Relaxed structures: Pnma SrCaSn(001) on P63mc CdSe(0001)A

3 cells of SrCaSn(001) on 8 of CdSe(0001)A, with [100] along [11-20]; the film is strained by +2.9% and −2.8% in the plane and +0.5% along its normal. The learned potential PET-MAD placed the film on the substrate, for up to three pairs of terminations. DFT then relaxed up to 6 Å on each side of the interface, with the rest of the substrate held and the rest of the film rigid, and the same atoms of each slab alone.

The strained slab of Pnma SrCaSn(001) alone (30 Ca, 30 Sn and 30 Sr atoms), relaxed in r2SCAN+rVV10:
90
Lattice="8.6569 0 0 0 14.9942 0 0 0 35.84" pbc="T T F"
Sr 1.956 1.155 6.695
Sr 1.956 6.154 6.695
Sr 1.957 11.152 6.695
Sn 3.931 3.655 7.359
Sn 3.931 8.653 7.359
Sn 3.932 13.651 7.359
Ca 7.096 3.656 7.528
Ca 7.097 8.653 7.528
Ca 7.097 13.651 7.528
Ca 4.831 1.156 8.969
Ca 4.829 6.153 8.969
Ca 4.83 11.152 8.969
Sn 8.106 1.156 9.249
Sn 8.106 11.152 9.25
Sn 8.105 6.154 9.251
Sr 1.893 3.653 10.017
Sr 1.893 8.653 10.017
Sr 1.894 13.65 10.017
Sr 6.195 3.653 11.359
Sr 6.194 8.65 11.359
Sr 6.194 13.649 11.359
Sn 3.728 1.155 11.994
Sn 3.728 6.153 11.994
Sn 3.728 11.151 11.994
Ca 0.432 1.154 12.421
Ca 0.432 6.152 12.421
Ca 0.432 11.15 12.421
Ca 2.97 3.648 13.767
Ca 2.97 8.646 13.767
Ca 2.97 13.645 13.767
Sn 8.33 3.65 14.194
Sn 8.33 8.648 14.194
Sn 8.33 13.646 14.194
Sr 5.831 1.149 14.826
Sr 5.831 6.147 14.826
Sr 5.831 11.145 14.826
Sr 1.504 1.144 16.188
Sr 1.504 6.142 16.188
Sr 1.504 11.14 16.188
Sn 4.003 3.645 16.82
Sn 4.003 8.643 16.82
Sn 4.003 13.642 16.82
Ca 7.299 3.648 17.247
Ca 7.299 8.646 17.247
Ca 7.299 13.644 17.247
Ca 4.759 1.152 18.598
Ca 4.759 6.151 18.598
Ca 4.759 11.149 18.598
Sn 8.057 1.152 19.022
Sn 8.057 6.15 19.022
Sn 8.057 11.148 19.022
Sr 1.898 3.654 19.656
Sr 1.898 8.652 19.656
Sr 1.898 13.651 19.656
Sr 6.228 3.654 21.017
Sr 6.228 8.652 21.017
Sr 6.228 13.65 21.017
Sn 3.728 1.155 21.65
Sn 3.728 6.153 21.65
Sn 3.728 11.151 21.65
Ca 0.432 1.154 22.077
Ca 0.432 6.152 22.077
Ca 0.432 11.15 22.077
Ca 2.97 3.648 23.423
Ca 2.97 8.646 23.423
Ca 2.97 13.645 23.423
Sn 8.33 3.65 23.85
Sn 8.33 8.648 23.85
Sn 8.33 13.646 23.85
Sr 5.857 1.152 24.511
Sr 5.857 6.15 24.511
Sr 5.857 11.148 24.511
Sr 1.527 1.15 25.828
Sr 1.527 6.148 25.828
Sr 1.527 11.146 25.828
Sn 3.965 3.649 26.591
Sn 3.965 8.647 26.591
Sn 3.965 13.645 26.591
Ca 7.237 3.648 26.886
Ca 7.237 8.646 26.886
Ca 7.237 13.644 26.886
Ca 4.975 1.147 28.372
Ca 4.975 6.145 28.372
Ca 4.975 11.143 28.372
Sn 8.148 1.148 28.485
Sn 8.148 6.146 28.485
Sn 8.148 11.144 28.485
Sr 1.476 3.65 29.177
Sr 1.476 8.648 29.177
Sr 1.476 13.646 29.177

The interface (30 Ca, 56 Cd, 56 Se, 30 Sn and 30 Sr atoms), relaxed in r2SCAN+rVV10:
202
Lattice="8.6569 0 0 0 14.9942 0 0 0 60.48" pbc="T T F"
Se 2.164 1.189 6.572
Se 4.388 5.036 6.576
Se 8.601 5.033 6.575
Se 6.493 8.686 6.572
Se 0.059 12.534 6.576
Se 4.272 12.53 6.575
Cd 2.164 5.75 7.649
Cd 6.492 13.248 7.649
Cd 0.44 2.755 7.656
Cd 3.894 2.754 7.651
Cd 6.496 6.254 7.661
Cd 4.768 10.252 7.656
Cd 8.222 10.251 7.651
Cd 2.168 13.751 7.661
Se 4.327 2.504 10.246
Se 8.655 2.505 10.249
Se 2.164 6.253 10.244
Se 4.326 10.002 10.249
Se 8.655 10.001 10.246
Se 6.492 13.75 10.244
Se 6.492 6.254 10.319
Se 2.164 13.751 10.319
Cd 2.163 1.253 11.139
Cd 6.491 1.254 11.132
Cd 4.331 5.004 11.138
Cd 8.655 5.006 11.138
Cd 2.162 8.752 11.132
Cd 6.492 8.751 11.139
Cd 0.002 12.501 11.138
Cd 4.327 12.503 11.138
Se 2.164 1.25 13.788
Se 6.493 1.25 13.788
Se 0 4.998 13.788
Se 4.329 4.998 13.788
Se 2.164 8.747 13.788
Se 6.493 8.747 13.788
Se 0 12.495 13.788
Se 4.329 12.495 13.788
Cd 0 2.499 14.66
Cd 4.329 2.499 14.66
Cd 2.164 6.248 14.66
Cd 6.493 6.248 14.66
Cd 0 9.996 14.66
Cd 4.329 9.996 14.66
Cd 2.164 13.745 14.66
Cd 6.493 13.745 14.66
Se 0 2.499 17.312
Se 4.329 2.499 17.312
Se 2.164 6.248 17.312
Se 6.493 6.248 17.312
Se 0 9.996 17.312
Se 4.329 9.996 17.312
Se 2.164 13.745 17.312
Se 6.493 13.745 17.312
Cd 2.164 1.25 18.184
Cd 6.493 1.25 18.184
Cd 0 4.998 18.184
Cd 4.329 4.998 18.184
Cd 2.164 8.747 18.184
Cd 6.493 8.747 18.184
Cd 0 12.495 18.184
Cd 4.329 12.495 18.184
Se 2.164 1.25 20.836
Se 6.493 1.25 20.836
Se 0 4.998 20.836
Se 4.329 4.998 20.836
Se 2.164 8.747 20.836
Se 6.493 8.747 20.836
Se 0 12.495 20.836
Se 4.329 12.495 20.836
Cd 0 2.499 21.708
Cd 4.329 2.499 21.708
Cd 2.164 6.248 21.708
Cd 6.493 6.248 21.708
Cd 0 9.996 21.708
Cd 4.329 9.996 21.708
Cd 2.164 13.745 21.708
Cd 6.493 13.745 21.708
Se 0 2.499 24.361
Se 4.329 2.499 24.361
Se 2.164 6.248 24.361
Se 6.493 6.248 24.361
Se 0 9.996 24.361
Se 4.329 9.996 24.361
Se 2.164 13.745 24.361
Se 6.493 13.745 24.361
Cd 6.487 1.256 25.084
Cd 2.163 8.737 25.115
Cd 0.019 5.014 25.209
Cd 6.514 8.765 25.249
Cd 4.298 12.497 25.231
Cd 4.288 4.971 25.317
Cd 0.043 12.467 25.302
Cd 2.202 1.227 25.379
Se 5.919 1.326 27.613
Se 1.865 8.875 27.68
Cd 6.541 13.876 27.812
Se 0.151 5.078 27.893
Se 6.726 8.764 27.917
Se 4.358 12.334 27.897
Se 0.15 12.677 27.943
Se 4.115 5.066 28.021
Cd 6.441 6.155 28.027
Se 2.046 1.282 28.063
Cd 8.294 2.416 28.101
Cd 4.271 9.558 28.226
Cd 2.291 6.725 29.194
Cd 2.567 13.884 29.321
Cd 3.701 2.879 29.689
Cd 6.603 11.179 29.701
Sr 1.232 10.692 30.044
Se 7.112 2.715 30.439
Se 3.964 9.16 30.971
Sr 0.1 4.991 31.179
Sr 0.327 0.638 31.385
Sn 1.617 7.835 31.774
Ca 6.585 8.548 32.046
Sn 2.46 13.071 32.019
Sn 2.611 3.053 32.261
Ca 5.818 12.868 32.32
Ca 5.736 3.02 32.663
Ca 3.455 5.802 33.524
Ca 3.364 10.391 33.502
Ca 3.461 0.447 33.761
Sn 6.729 5.773 34.005
Sn 6.685 0.419 34.177
Sn 6.49 10.572 34.353
Sr 0.413 12.961 34.697
Sr 0.541 3.055 34.797
Sr 0.411 8.115 34.904
Sr 4.766 3.069 36.173
Sr 4.918 8.097 36.197
Sr 4.861 12.988 36.178
Sn 2.354 0.559 36.76
Sn 2.354 5.557 36.76
Sn 2.354 10.555 36.76
Ca 7.715 0.558 37.187
Ca 7.715 5.556 37.187
Ca 7.715 10.555 37.187
Ca 1.596 3.053 38.533
Ca 1.596 8.051 38.533
Ca 1.596 13.049 38.533
Sn 6.956 3.054 38.96
Sn 6.956 8.052 38.96
Sn 6.956 13.05 38.96
Sr 4.457 0.553 39.592
Sr 4.457 5.551 39.592
Sr 4.457 10.549 39.592
Sr 0.13 0.548 40.954
Sr 0.13 5.546 40.954
Sr 0.13 10.544 40.954
Sn 2.629 3.05 41.586
Sn 2.629 8.048 41.586
Sn 2.629 13.046 41.586
Ca 5.925 3.052 42.013
Ca 5.925 8.05 42.013
Ca 5.925 13.048 42.013
Ca 3.385 0.557 43.364
Ca 3.385 5.555 43.364
Ca 3.385 10.553 43.364
Sn 6.684 0.556 43.788
Sn 6.684 5.554 43.788
Sn 6.684 10.552 43.788
Sr 0.524 3.058 44.422
Sr 0.524 8.057 44.422
Sr 0.524 13.055 44.422
Sr 4.854 3.058 45.783
Sr 4.854 8.056 45.783
Sr 4.854 13.055 45.783
Sn 2.354 0.559 46.416
Sn 2.354 5.557 46.416
Sn 2.354 10.555 46.416
Ca 7.715 0.558 46.843
Ca 7.715 5.556 46.843
Ca 7.715 10.555 46.843
Ca 1.596 3.053 48.189
Ca 1.596 8.051 48.189
Ca 1.596 13.049 48.189
Sn 6.956 3.054 48.616
Sn 6.956 8.052 48.616
Sn 6.956 13.05 48.616
Sr 4.483 0.556 49.277
Sr 4.483 5.554 49.277
Sr 4.483 10.552 49.277
Sr 0.153 0.554 50.594
Sr 0.153 5.552 50.594
Sr 0.153 10.55 50.594
Sn 2.591 3.053 51.357
Sn 2.591 8.051 51.357
Sn 2.591 13.049 51.357
Ca 5.863 3.052 51.652
Ca 5.863 8.05 51.652
Ca 5.863 13.048 51.652
Ca 3.601 0.551 53.138
Ca 3.601 5.549 53.138
Ca 3.601 10.547 53.138
Sn 6.774 0.552 53.251
Sn 6.774 5.55 53.251
Sn 6.774 10.548 53.251
Sr 0.102 3.054 53.943
Sr 0.102 8.052 53.943
Sr 0.102 13.05 53.943
